Relaxed point defects in KBa3MgTa3N8 (P21/c)

Each is one defect in a periodic cell, named by the atoms that it adds and removes. Nearby atoms may have rearranged, and its site needn't be the most stable one. Unless it was free, the lattice is the bulk crystal's, which may come from another functional.

N in place of one K atom (Ba24K7Mg8N65Ta24, charge -3, atomic moments summing to 0.7 μB), loosely relaxed in r2SCAN:
128
Lattice="11.8548 0 -0.0008 0 11.9948 0 -0.2337 0 16.4497" pbc="T T T"
N 3.353 3.921 0.128
N 9.223 3.682 0.276
Ba 4.286 11.265 0.612
N 11.326 8.743 0.659
N 5.319 8.79 0.66
Ba 10.382 11.177 0.719
Ba 10.7 6.039 0.999
Ta 1.323 8.83 1.063
Ta 7.145 8.9 1.13
Mg 1.64 3.51 1.163
Ba 4.259 6.313 1.235
N 7.582 10.879 1.197
Mg 7.52 3.511 1.291
N 1.688 10.777 1.341
N 1.986 1.738 2.163
N 6.62 5.076 2.189
N 7.673 1.75 2.344
Ba 4.662 2.91 2.541
N 0.77 4.796 2.458
Ba 10.544 2.907 2.671
N 1.699 7.809 2.722
Ta 1.422 0.064 2.8
Ta 7.28 11.966 2.811
N 7.339 8.083 2.925
N 11.327 0.189 3.133
N 5.345 11.926 3.162
K 9.967 8.914 3.339
Ta 7.496 6.206 3.416
K 4.135 9.112 3.408
Ta 1.606 6.053 3.561
N 9.4 5.659 3.662
N 3.458 5.44 3.889
N 8.397 11.32 4.317
N 2.428 11.588 4.443
Ta 10.179 0.072 4.74
K 1.734 2.919 4.735
Ta 4.299 0.179 4.805
K 7.412 3.136 4.759
N 6.519 6.073 5.12
N 0.511 6.224 5.189
N 9.871 1.906 5.325
N 4.418 2.075 5.279
Ta 10.393 6.103 5.34
Ta 4.567 6.075 5.413
Ba 1.037 8.94 5.549
Ba 6.972 8.983 5.613
N 4.157 7.827 5.965
N 9.911 7.794 5.997
N 10.965 11.009 6.088
N 4.996 11.127 6.198
N 10.065 4.838 6.802
Ba 7.463 0.436 6.895
Ba 1.481 0.165 7.007
Ta 10.354 2.858 7.004
N 4.282 4.937 6.984
Ta 4.524 2.94 7.089
Mg 9.992 9.518 7.149
Mg 4.113 9.55 7.164
N 0.326 2.601 7.405
Ba 1.49 5.024 7.467
Ba 7.389 5.142 7.576
N 6.261 2.705 7.77
N 2.212 9.714 7.879
N 8.174 10.069 7.916
N 3.25 2.172 8.272
N 9.274 2.152 8.39
N 11.153 9.201 8.832
N 5.306 9.286 8.825
Ba 10.271 6.649 8.932
Ba 4.211 6.89 8.972
Mg 1.409 2.409 9.125
Ta 1.122 9.029 9.293
Ta 7.14 9.218 9.291
Ba 4.612 0.091 9.374
Mg 7.553 2.612 9.429
N 1.387 7.052 9.393
N 7.636 7.287 9.411
Ba 10.264 11.856 9.381
N 1.315 4.201 10.165
N 0.831 0.832 10.286
N 7.831 4.462 10.362
N 6.799 1.063 10.465
Ta 1.182 5.904 10.968
Ta 7.318 6.154 10.991
N 1.464 9.817 11.082
N 7.371 10.033 11.077
N 5.397 6.205 11.281
Ba 10.931 2.958 11.468
N 11.195 6.031 11.595
K 9.93 8.998 11.561
K 4.137 9.13 11.612
Ta 1.498 11.671 11.636
Ta 7.504 11.862 11.712
Ba 3.122 2.931 11.765
N 3.399 0.142 11.944
N 9.41 0.323 11.989
N 2.508 6.283 12.378
N 8.258 6.744 12.648
K 7.1 3.069 12.669
Ta 4.386 5.994 12.926
Ta 9.972 5.932 13.136
N 1.16 3.024 13.306
N 0.399 11.578 13.282
N 6.457 11.947 13.374
Ta 10.343 11.787 13.634
Ta 4.492 11.913 13.586
N 9.65 4.092 13.707
N 4.634 4.203 13.662
Ba 0.826 8.845 13.802
Ba 6.938 9.082 13.843
N 4.98 7.164 14.258
N 9.801 10.112 14.299
N 4.119 10.258 14.338
N 10.752 6.861 14.574
Ba 1.368 5.298 14.75
N 4.091 1.214 14.988
N 10.118 1.098 15.106
Ba 1.314 1.245 15.285
Ta 4.371 3.162 15.331
Ba 7.172 5.612 15.276
Ta 10.159 3.099 15.36
Mg 3.984 8.515 15.366
Mg 9.821 8.432 15.481
Ba 7.328 0.969 15.767
N -0.019 3.46 16.141
N 2.105 8.08 16.072
N 6.004 3.188 16.212
N 7.98 8.026 16.257

N in place of one Ba atom (Ba23K8Mg8N65Ta24, charge +1), loosely relaxed in r2SCAN:
128
Lattice="11.8548 0 -0.0008 0 11.9948 0 -0.2337 0 16.4497" pbc="T T T"
N 5.404 9.299 0.01
N 3.486 3.845 0.135
N 9.5 3.811 0.415
N 11.263 8.882 0.54
Ba 10.464 11.391 0.769
Ta 7.203 8.977 1.016
Mg 1.691 3.448 1.077
Mg 7.659 3.414 1.192
Ba 4.524 6.055 1.2
Ba 10.398 6.28 1.198
Ta 1.186 8.901 1.155
N 7.948 10.7 1.434
N 1.547 10.837 1.421
N 0.801 5.015 2.026
N 1.89 1.767 2.249
N 7.566 1.625 2.25
N 6.657 4.808 2.319
Ba 4.764 2.522 2.43
N 7.034 7.912 2.618
Ba 10.744 3.016 2.787
Ta 1.413 0.071 2.935
N 1.231 8.008 2.915
Ta 7.343 11.876 2.932
K 3.951 9.313 2.972
N 11.336 0.215 3.291
Ta 1.513 6.141 3.373
Ta 7.398 6.133 3.422
K 9.957 9.052 3.405
N 5.463 11.677 3.382
N 3.422 5.721 3.664
N 9.307 5.726 3.735
N 8.41 11.431 4.515
N 2.454 11.556 4.546
K 7.447 3.044 4.725
K 1.902 3.114 4.752
Ta 4.325 0.111 4.928
Ta 10.21 0.163 4.904
N 0.514 5.863 5.042
N 6.406 6.217 5.099
N 4.436 2.034 5.272
Ta 4.439 6.169 5.308
Ta 10.432 6.063 5.356
N 9.971 2.009 5.459
Ba 6.767 9.098 5.509
Ba 1.058 8.905 5.633
N 10.208 7.813 5.97
N 4.008 7.88 5.968
N 10.968 11.124 6.289
N 4.959 11.182 6.442
N 4.146 4.919 6.799
N 10.06 4.906 6.906
Ba 7.434 0.388 7.046
Ta 4.533 2.96 7.041
Ba 1.453 0.283 7.059
Mg 9.994 9.502 7.113
Ta 10.387 2.941 7.161
Mg 4.037 9.542 7.206
Ba 1.468 5.106 7.536
Ba 7.359 5.255 7.476
N 0.34 2.759 7.707
N 6.291 2.872 7.706
N 8.117 9.863 7.842
N 2.235 9.849 8.102
N 3.375 2.244 8.392
N 9.337 2.23 8.585
N 11.167 9.173 8.814
Ba 4.176 6.877 8.886
N 5.274 9.208 8.85
Ba 10.205 6.755 8.957
Ta 7.11 9.112 9.281
Ba 4.401 11.823 9.348
Mg 1.589 2.505 9.365
Mg 7.516 2.586 9.36
Ta 1.09 9.063 9.413
Ba 10.337 11.764 9.364
N 7.5 7.156 9.491
N 1.472 7.098 9.59
N 6.627 1.031 10.323
N 0.74 0.982 10.434
N 1.728 4.21 10.546
N 7.42 4.279 10.515
Ba 4.676 3.262 10.74
Ba 10.588 3.023 10.967
N 7.433 10.047 11.008
Ta 7.12 6.045 11.062
Ta 1.254 5.928 11.155
N 1.151 9.934 11.21
N 5.177 6.185 11.383
N 11.165 5.851 11.455
K 3.888 9.041 11.568
K 9.949 8.994 11.573
Ta 7.434 11.894 11.585
Ta 1.38 11.779 11.74
N 3.342 0.05 12.048
N 9.29 0.492 11.951
N 8.21 6.562 12.641
N 2.288 6.506 12.776
K 7.483 2.858 13.024
K 1.699 2.836 13.087
Ta 4.174 5.95 13.053
Ta 10.027 5.896 13.061
N 6.348 11.947 13.242
N 0.368 11.961 13.421
N 4.312 4.062 13.472
Ba 6.974 8.956 13.642
Ta 4.469 11.95 13.593
Ta 10.237 11.957 13.618
N 9.912 4.08 13.747
Ba 0.69 8.993 13.889
N 9.784 10.206 14.149
N 10.741 7.009 14.406
N 4.968 6.95 14.46
N 4.196 10.179 14.607
N 4.078 1.269 14.907
N 9.719 1.133 15.101
Ta 4.449 3.186 15.246
Ba 7.332 5.583 15.192
Ba 1.181 5.624 15.273
Mg 3.744 8.282 15.314
Ta 10.26 3.034 15.415
Mg 9.807 8.57 15.387
N 5.125 10.275 15.614
Ba 1.643 0.71 15.901
Ba 7.057 0.662 15.881
N 0.243 3.05 15.877
N 6.202 3.233 15.951
N 7.981 8.082 16.169
N 2.055 8.02 16.276

N in place of one Ba atom (Ba23K8Mg8N65Ta24, charge -1), loosely relaxed in r2SCAN:
128
Lattice="11.8548 0 -0.0008 0 11.9948 0 -0.2337 0 16.4497" pbc="T T T"
N 1.801 7.158 0.048
N 3.469 3.679 0.176
N 9.344 3.774 0.311
N 5.244 8.63 0.619
N 11.249 8.873 0.61
Ba 4.292 11.116 0.627
Ba 10.9 6.043 0.783
Ba 10.217 11.246 0.789
Ta 7.107 8.825 1.039
Mg 7.538 3.448 1.109
Mg 1.697 3.506 1.143
Ba 4.451 6.031 1.154
Ta 1.149 8.854 1.187
N 7.405 10.806 1.158
N 1.667 10.796 1.363
N 1.94 1.723 2.22
N 7.497 1.676 2.181
N 6.662 4.929 2.177
N 0.804 4.822 2.402
Ba 4.709 2.725 2.541
Ba 10.597 2.978 2.682
N 7.461 7.959 2.779
Ta 7.174 11.91 2.768
Ta 1.39 0.05 2.856
N 1.298 7.951 2.917
N 11.288 0.21 3.11
N 5.263 11.83 3.193
Ta 7.54 6.104 3.369
K 10.038 8.796 3.365
K 3.976 9.009 3.403
Ta 1.545 6.093 3.547
N 9.397 5.503 3.733
N 3.455 5.64 3.77
N 8.365 11.328 4.243
N 2.372 11.564 4.522
Ta 10.155 0.032 4.709
K 7.488 3.077 4.684
K 1.747 2.958 4.755
Ta 4.252 0.115 4.86
N 6.499 6.111 5.045
N 0.539 6.022 5.221
N 4.413 2.019 5.282
N 9.899 1.83 5.427
Ta 10.412 5.966 5.382
Ta 4.556 6.083 5.361
Ba 6.939 8.969 5.471
Ba 1.004 8.839 5.693
N 9.971 7.675 6.006
N 4.157 7.807 5.997
N 10.944 10.892 5.99
N 5.001 11.092 6.253
Ba 7.457 0.38 6.859
N 10.028 4.759 6.884
N 4.274 4.883 6.895
Ba 1.315 0.147 7.052
Ta 10.366 2.79 7.109
Ta 4.559 2.901 7.069
Mg 9.969 9.442 7.075
Mg 4.121 9.5 7.174
N 0.344 2.639 7.536
Ba 1.538 4.982 7.525
Ba 7.378 5.186 7.497
N 6.327 2.744 7.715
N 8.132 9.926 7.793
N 2.285 9.783 8.02
N 3.341 2.178 8.353
N 9.342 2.029 8.529
N 11.193 9.178 8.73
Ba 10.267 6.665 8.924
N 5.311 9.234 8.87
Ba 4.258 6.84 8.952
Mg 1.502 2.405 9.248
Ta 7.161 9.153 9.248
Ta 1.122 9.04 9.338
Ba 4.503 11.844 9.291
Mg 7.553 2.556 9.396
N 1.437 7.056 9.418
N 7.561 7.205 9.48
Ba 10.154 11.657 9.504
N 0.668 0.862 10.254
N 1.623 4.173 10.35
N 7.968 4.345 10.375
N 6.542 1.201 10.553
N 7.57 10.195 10.88
Ba 4.251 2.981 10.983
Ba 10.67 3.026 11.045
Ta 1.293 5.915 11.008
Ta 7.306 5.98 11
N 1.265 9.908 11.123
N 5.356 5.77 11.263
N 11.253 5.943 11.5
K 9.978 8.911 11.588
K 3.947 9.057 11.576
Ta 1.422 11.799 11.619
Ta 7.396 11.961 11.687
N 3.34 0.255 11.882
N 9.223 0.608 12.089
N 2.501 6.6 12.421
N 8.298 6.592 12.611
K 7.401 3.07 12.874
Ta 4.277 5.893 12.907
Ta 10.097 5.913 13.088
N 6.305 11.733 13.303
N 0.374 11.904 13.286
N 4.164 4.059 13.548
Ta 4.349 11.833 13.541
Ba 7.025 9.019 13.628
Ta 10.288 11.928 13.623
N 9.924 4.072 13.712
Ba 0.927 8.907 13.688
N 9.806 10.185 14.145
N 5.118 7.003 14.179
N 3.844 10.155 14.224
N 10.825 7.005 14.444
K 1.412 4.998 14.56
N 4.109 1.074 15.038
N 10.002 1.06 15.204
Ta 4.377 3.056 15.243
Ba 7.316 5.671 15.218
Mg 4.178 8.425 15.207
Ta 10.22 3.046 15.403
Mg 9.833 8.542 15.369
Ba 7.193 0.823 15.67
Ba 1.332 0.986 15.659
N 6.151 3.237 15.854
N 0.082 3.257 16.117
N 2.257 8.139 16.105
N 7.966 8.133 16.093

N in place of one Ba atom (Ba23K8Mg8N65Ta24, charge -3), loosely relaxed in r2SCAN:
128
Lattice="11.8548 0 -0.0008 0 11.9948 0 -0.2337 0 16.4497" pbc="T T T"
Ba 11.436 6.033 0.235
N 3.582 3.714 0.269
N 9.449 3.906 0.368
N 11.369 8.866 0.48
N 5.389 8.671 0.686
Ba 4.331 11.089 0.703
Ba 10.211 11.197 0.804
Mg 1.766 3.44 1.102
Mg 7.59 3.492 1.106
Ba 4.18 6.201 1.108
Ta 7.205 8.862 1.141
Ta 1.287 8.951 1.138
N 7.455 10.851 1.301
N 1.671 10.893 1.386
N 6.64 5.02 2.088
N 7.523 1.758 2.246
N 1.941 1.757 2.312
N 0.897 4.863 2.269
Ba 4.738 2.887 2.642
Ba 10.635 3.119 2.692
Ta 7.181 0.01 2.857
Ta 1.367 0.087 2.915
N 1.415 7.917 2.851
N 7.577 7.972 2.879
N 11.253 0.22 3.109
K 10.23 8.557 3.22
N 5.254 11.936 3.234
Ta 7.494 6.097 3.386
K 4.013 9.008 3.425
Ta 1.541 6.084 3.528
N 9.288 5.398 3.884
N 3.418 5.574 3.861
N 8.309 11.464 4.393
N 2.347 11.537 4.569
Ta 10.158 0.08 4.738
K 1.702 3.004 4.808
K 7.584 3.066 4.781
Ta 4.214 0.141 4.894
N 6.414 6.115 5.048
N 0.464 5.977 5.168
N 4.285 2.038 5.358
Ta 10.36 5.955 5.447
Ta 4.489 6.097 5.432
N 10.044 1.892 5.451
Ba 6.988 8.949 5.48
Ba 1.041 8.84 5.701
N 9.937 7.696 6.012
N 4.07 7.842 6.004
N 10.96 10.918 5.99
N 4.987 11.104 6.268
Ba 7.399 0.317 6.97
N 10.041 4.795 7.005
N 4.253 4.918 7.001
Ba 1.262 0.163 7.112
Ta 4.536 2.93 7.119
Mg 9.976 9.474 7.054
Ta 10.388 2.822 7.168
Mg 4.127 9.501 7.209
Ba 7.336 5.227 7.528
Ba 1.5 5.057 7.564
N 0.355 2.688 7.652
N 6.341 2.775 7.662
N 8.145 9.848 7.864
N 2.291 9.808 8.067
N 3.387 2.199 8.459
N 9.347 2.013 8.55
N 11.199 9.268 8.704
N 5.289 9.267 8.926
Ba 10.2 6.808 8.963
Ba 4.159 6.875 9.173
Mg 1.556 2.449 9.346
Ta 7.131 9.121 9.321
Mg 7.527 2.507 9.355
N 1.28 7.069 9.401
Ta 1.097 9.061 9.369
Ba 4.317 11.819 9.361
N 7.42 7.157 9.537
Ba 10.156 11.628 9.55
N 0.649 0.911 10.308
N 6.544 1.034 10.372
N 1.683 4.207 10.427
N 7.783 4.233 10.433
Ba 10.557 3.027 10.945
Ba 4.506 3.06 10.966
N 7.587 10.101 10.991
Ta 1.226 5.917 11.066
Ta 7.202 5.91 11.065
N 1.18 9.964 11.146
N 5.297 5.73 11.399
N 11.119 5.882 11.387
K 4.032 9.282 11.609
Ta 7.385 11.93 11.65
Ta 1.345 11.825 11.696
K 10.069 8.95 11.772
N 3.264 0.255 11.99
N 2.72 7.071 11.969
N 9.177 0.672 12.058
N 8.181 6.478 12.682
K 7.443 3.047 13.039
Ta 4.107 5.88 13.028
Ta 10.036 5.887 13.028
N 2.033 6.107 13.002
N 0.281 0.031 13.345
N 6.286 11.872 13.267
Ta 10.186 0.014 13.641
K 1.357 3.629 13.582
N 4.162 3.96 13.557
Ta 4.353 11.889 13.611
Ba 6.909 9.044 13.731
N 10.035 4.07 13.757
Ba 1.148 8.542 13.801
N 10.71 7.136 14.242
N 9.607 10.307 14.161
N 4.044 10.175 14.306
N 4.93 6.932 14.352
N 4.096 1.079 15.147
N 9.852 1.104 15.242
Ta 4.432 3.062 15.292
Mg 9.843 8.63 15.325
Ba 7.253 5.758 15.358
Mg 4.059 8.439 15.397
Ta 10.233 3.049 15.452
Ba 7.186 0.746 15.734
Ba 1.344 0.805 15.731
N 6.251 3.186 15.816
N 0.152 3.136 16.075
N 8.022 8.232 16.133
N 2.219 8.201 16.301

N in place of one Ba atom (Ba23K8Mg8N65Ta24, charge -5), loosely relaxed in r2SCAN:
128
Lattice="11.8548 0 -0.0008 0 11.9948 0 -0.2337 0 16.4497" pbc="T T T"
N 9.52 3.791 0.491
N 5.543 8.573 0.547
N 11.202 8.708 0.582
Ba 10.492 11.395 0.891
Mg 1.586 3.548 0.987
Ta 7.342 8.758 0.997
Ba 4.515 6.12 1.128
Mg 7.655 3.329 1.202
Ta 1.128 8.933 1.176
Ba 10.218 6.284 1.313
N 7.793 10.667 1.337
N 1.201 10.859 1.341
N 0.917 5.319 1.774
N 3.53 0.297 1.995
N 6.77 4.922 2.157
N 7.448 1.554 2.276
Ba 4.58 2.555 2.331
N 1.462 2.128 2.422
K 4.015 9.682 2.432
N 7.802 7.821 2.691
Ta 1.814 0.239 2.783
Ba 10.804 2.908 2.884
Ta 7.368 11.752 2.92
N 1.321 8.112 3.001
Ta 1.547 6.216 3.308
N 11.403 0.146 3.403
Ta 7.531 6.071 3.435
K 10.148 9.077 3.434
N 3.442 5.764 3.659
N 5.725 11.273 3.822
N 9.318 5.387 3.921
N 8.58 11.286 4.403
K 7.406 2.995 4.601
N 2.414 11.62 4.66
Ta 4.31 0.091 4.94
Ta 10.298 0.1 4.925
K 1.909 3.095 4.854
N 0.528 5.709 4.941
N 6.39 6.277 5.038
N 4.516 2.05 5.204
Ta 4.451 6.199 5.298
Ba 6.765 9.111 5.301
Ta 10.49 5.944 5.405
N 9.909 1.968 5.513
Ba 1.164 9.061 5.521
N 10.243 7.718 5.967
N 4.032 7.88 6.052
N 11.054 11.033 6.344
N 4.761 11.35 6.619
Ba 7.439 0.357 6.826
N 4.221 4.906 6.78
Ta 4.581 2.931 6.985
N 10.137 4.853 7.013
Ba 1.487 0.218 7.123
Mg 10.034 9.42 7.073
Ta 10.398 2.869 7.186
Mg 4.064 9.57 7.248
Ba 7.368 5.225 7.379
Ba 1.488 5.07 7.518
N 0.383 2.73 7.628
N 6.349 2.804 7.647
N 8.098 9.821 7.689
N 2.23 9.704 8.13
N 3.389 2.275 8.338
N 9.369 2.158 8.644
Ba 4.148 6.926 8.85
N 11.119 9.101 8.874
N 5.291 9.262 8.915
Ba 10.182 6.694 9.009
Ta 7.156 9.1 9.187
Mg 1.591 2.448 9.304
Mg 7.508 2.538 9.347
Ba 4.484 11.877 9.321
N 7.456 7.118 9.382
Ba 10.186 11.61 9.37
Ta 1.059 9.006 9.452
N 1.437 7.035 9.639
N 0.65 0.903 10.24
N 6.622 1.055 10.439
N 1.739 4.103 10.506
N 7.35 4.267 10.458
Ba 4.613 3.204 10.767
N 7.709 10.082 10.81
Ba 10.615 2.869 11.004
Ta 7.074 6.047 10.989
Ta 1.214 5.791 11.148
N 1.185 9.958 11.201
N 5.143 6.242 11.34
N 11.121 5.62 11.391
K 3.818 8.963 11.574
Ta 7.459 11.832 11.618
Ta 1.395 11.86 11.625
K 10.051 8.973 11.746
N 3.311 0.355 11.815
N 9.254 0.529 12.045
N 8.208 6.597 12.513
N 2.232 6.28 12.768
K 7.426 2.808 13.024
Ta 4.166 5.925 13.033
Ta 9.995 5.878 12.995
N 6.322 11.59 13.197
N 0.402 0.191 13.301
K 1.714 2.904 13.282
N 4.545 4.061 13.437
Ta 4.371 11.832 13.42
Ta 10.302 0.041 13.668
Ba 6.792 8.867 13.712
N 9.724 4.145 13.821
Ba 0.941 9.244 13.971
N 3.747 10.196 14.086
N 10.832 7.09 14.159
N 10.033 10.261 14.197
N 4.837 7.029 14.387
N 4.226 1.197 14.795
N 9.69 1.147 15.161
Ta 4.508 3.102 15.179
Ba 7.278 5.548 15.181
Mg 9.894 8.536 15.321
Ta 10.222 3.058 15.44
Ba 1.121 5.872 15.362
Mg 3.945 8.653 15.482
N 0.22 3.15 15.75
Ba 6.91 0.508 15.888
Ba 1.908 0.689 16.009
N 6.221 3.143 15.964
N 8.062 7.984 15.956
N 2.109 8.224 16.279
N 3.196 3.717 16.433

N in place of one Ba atom (Ba23K8Mg8N65Ta24, charge -2, atomic moments summing to 0.7 μB), loosely relaxed in r2SCAN:
128
Lattice="11.8548 0 -0.0008 0 11.9948 0 -0.2337 0 16.4497" pbc="T T T"
N 1.819 7.101 0.15
N 3.477 3.676 0.178
N 9.353 3.765 0.309
N 5.335 8.644 0.609
N 11.265 8.883 0.568
Ba 4.295 11.076 0.619
Ba 11.002 6.056 0.689
Ba 10.252 11.243 0.793
Mg 1.696 3.508 1.145
Mg 7.539 3.456 1.105
Ba 4.337 6.114 1.102
Ta 7.168 8.832 1.056
Ta 1.169 8.816 1.16
N 7.458 10.819 1.176
N 1.681 10.786 1.375
N 6.649 4.955 2.136
N 1.949 1.722 2.214
N 7.501 1.697 2.198
N 0.784 4.803 2.415
Ba 4.715 2.764 2.531
Ba 10.582 2.994 2.682
N 7.523 7.96 2.801
Ta 7.194 11.924 2.772
Ta 1.404 0.047 2.855
N 1.236 7.954 2.955
N 11.299 0.212 3.122
N 5.278 11.825 3.186
Ta 7.526 6.098 3.359
K 10.101 8.779 3.352
K 3.935 9.006 3.391
Ta 1.513 6.094 3.55
N 9.363 5.46 3.777
N 3.434 5.661 3.768
N 8.367 11.346 4.262
N 2.387 11.562 4.525
Ta 10.163 0.036 4.717
K 1.736 2.967 4.736
K 7.494 3.08 4.689
Ta 4.264 0.12 4.846
N 6.468 6.111 5.028
N 0.522 6.001 5.235
N 4.408 2.027 5.273
N 9.904 1.835 5.434
Ta 10.401 5.953 5.4
Ta 4.53 6.093 5.356
Ba 6.943 8.963 5.452
Ba 0.993 8.829 5.688
N 9.955 7.671 6.012
N 4.151 7.82 6
N 10.948 10.895 6.001
N 5.005 11.106 6.252
Ba 7.464 0.379 6.86
N 10.038 4.758 6.92
N 4.262 4.884 6.891
Ba 1.329 0.14 7.046
Ta 10.363 2.784 7.12
Ta 4.557 2.905 7.059
Mg 9.967 9.441 7.075
Mg 4.126 9.513 7.169
N 0.342 2.624 7.547
Ba 1.533 4.972 7.524
Ba 7.372 5.199 7.48
N 6.33 2.757 7.698
N 8.126 9.917 7.789
N 2.286 9.778 8.017
N 3.345 2.178 8.347
N 9.344 2.019 8.538
N 11.193 9.181 8.733
Ba 10.246 6.682 8.937
Ba 4.242 6.853 8.944
N 5.304 9.25 8.876
Ta 7.156 9.153 9.25
Mg 1.504 2.39 9.253
Ta 1.124 9.038 9.34
Ba 4.48 11.838 9.306
Mg 7.548 2.557 9.384
N 1.43 7.05 9.414
N 7.526 7.197 9.466
Ba 10.17 11.649 9.495
N 0.672 0.852 10.27
N 1.625 4.164 10.344
N 7.948 4.338 10.372
N 6.546 1.19 10.527
N 7.578 10.184 10.886
Ba 4.249 2.99 10.981
Ba 10.661 3.015 11.047
Ta 1.281 5.906 11.002
Ta 7.279 5.975 10.992
N 1.28 9.901 11.121
N 5.332 5.768 11.257
N 11.235 5.919 11.474
K 9.991 8.915 11.628
K 3.93 9.042 11.594
Ta 1.43 11.785 11.633
Ta 7.416 11.964 11.671
N 3.348 0.248 11.888
N 9.244 0.614 12.063
N 2.482 6.577 12.423
N 8.266 6.588 12.593
K 7.368 3.07 12.889
Ta 4.265 5.881 12.91
Ta 10.064 5.896 13.06
N 6.343 11.784 13.299
N 0.382 11.888 13.3
N 4.151 4.045 13.547
Ta 4.387 11.848 13.538
Ta 10.292 11.93 13.611
N 9.895 4.063 13.705
Ba 6.979 9.034 13.666
Ba 0.921 8.843 13.771
N 9.767 10.204 14.13
N 5.079 6.989 14.198
N 3.964 10.153 14.209
N 10.77 7.012 14.39
K 1.424 5.067 14.601
N 4.12 1.064 15.051
N 10.019 1.063 15.195
Ta 4.382 3.046 15.245
Ba 7.299 5.681 15.236
Mg 4.131 8.417 15.247
Ta 10.226 3.048 15.395
Mg 9.83 8.561 15.352
Ba 7.24 0.818 15.687
Ba 1.357 0.985 15.662
N 6.158 3.217 15.848
N 0.094 3.258 16.099
N 7.993 8.128 16.088
N 2.237 8.223 16.077

N in place of one Ba atom (Ba23K8Mg8N65Ta24, charge -4, atomic moments summing to 0.7 μB), loosely relaxed in r2SCAN:
128
Lattice="11.8548 0 -0.0008 0 11.9948 0 -0.2337 0 16.4497" pbc="T T T"
N 3.49 3.781 0.042
N 9.566 3.789 0.505
N 5.58 8.663 0.477
N 11.26 8.684 0.546
Ba 10.506 11.342 0.836
Mg 1.638 3.553 0.955
Ta 7.364 8.802 0.993
Ba 4.479 6.231 1.121
Mg 7.683 3.35 1.179
Ta 1.158 8.865 1.211
Ba 10.2 6.304 1.313
N 7.837 10.715 1.326
N 1.274 10.799 1.433
N 0.86 5.22 1.822
N 3.461 0.526 2.091
N 6.776 4.955 2.117
K 4.024 9.868 2.224
N 7.428 1.606 2.285
N 1.502 2.038 2.311
Ba 4.696 2.755 2.45
N 7.763 7.858 2.703
Ba 10.85 2.983 2.847
Ta 1.653 0.165 2.868
Ta 7.364 11.798 2.898
N 1.28 8.017 3.017
Ta 1.528 6.122 3.333
N 11.41 0.234 3.352
Ta 7.512 6.09 3.424
K 10.136 9.066 3.477
N 3.427 5.656 3.669
N 5.685 11.309 3.736
N 9.298 5.407 3.92
N 8.567 11.34 4.395
K 7.498 3.015 4.644
N 2.384 11.545 4.657
Ta 4.287 0.081 4.905
Ta 10.295 0.125 4.898
K 1.867 3.016 4.872
N 0.511 5.603 4.955
N 6.361 6.271 5.023
N 4.474 2.029 5.216
Ta 4.426 6.166 5.3
Ba 6.702 9.13 5.281
Ta 10.482 5.916 5.416
N 9.924 1.963 5.522
Ba 1.194 8.977 5.546
N 10.312 7.698 5.98
N 3.977 7.847 6.042
N 11.049 11.021 6.271
N 4.792 11.307 6.552
Ba 7.437 0.345 6.839
N 4.229 4.89 6.798
Ta 4.576 2.914 6.992
N 10.088 4.837 7.02
Mg 10.048 9.417 7.061
Ba 1.452 0.175 7.16
Ta 10.392 2.862 7.207
Mg 4.061 9.554 7.233
Ba 7.336 5.232 7.398
Ba 1.494 5.055 7.534
N 0.377 2.724 7.642
N 6.349 2.78 7.639
N 8.108 9.803 7.67
N 2.25 9.709 8.154
N 3.389 2.251 8.343
N 9.365 2.132 8.654
Ba 4.138 6.925 8.86
N 11.131 9.124 8.863
N 5.301 9.25 8.881
Ba 10.187 6.7 8.996
Ta 7.161 9.095 9.174
Mg 1.592 2.435 9.311
Ba 4.482 11.863 9.314
Mg 7.503 2.533 9.351
N 7.466 7.121 9.396
Ba 10.154 11.595 9.41
Ta 1.063 9.009 9.463
N 1.424 7.035 9.639
N 0.65 0.875 10.224
N 7.335 4.268 10.447
N 6.604 1.066 10.457
N 1.735 4.099 10.505
Ba 4.61 3.199 10.78
N 7.695 10.101 10.793
Ba 10.628 2.861 11.008
Ta 7.069 6.044 10.993
Ta 1.207 5.787 11.148
N 1.185 9.942 11.222
N 5.136 6.241 11.339
N 11.114 5.611 11.381
K 3.843 8.982 11.576
Ta 1.397 11.849 11.622
Ta 7.433 11.836 11.631
N 3.31 0.359 11.812
K 10.04 8.967 11.751
N 9.232 0.525 12.065
N 8.2 6.579 12.527
N 2.225 6.276 12.772
K 7.43 2.84 13.009
Ta 4.162 5.931 13.033
Ta 9.995 5.867 12.989
N 6.289 11.58 13.207
N 0.4 0.2 13.289
K 1.745 2.884 13.258
Ta 4.339 11.844 13.438
N 4.544 4.074 13.461
Ta 10.309 0.043 13.669
Ba 6.805 8.871 13.734
N 9.748 4.136 13.825
Ba 0.95 9.251 13.98
N 10.841 7.087 14.139
N 3.685 10.217 14.1
N 10.052 10.264 14.216
N 4.844 7.047 14.375
N 4.191 1.221 14.809
N 9.727 1.142 15.18
Ta 4.521 3.121 15.206
Ba 7.258 5.568 15.181
Ba 1.104 5.858 15.334
Mg 9.916 8.52 15.301
Ta 10.254 3.056 15.441
Mg 3.952 8.657 15.441
N 0.259 3.147 15.732
Ba 6.937 0.534 15.849
N 6.259 3.14 15.936
N 8.1 7.996 15.985
Ba 1.892 0.715 16.054
N 2.17 8.173 16.344
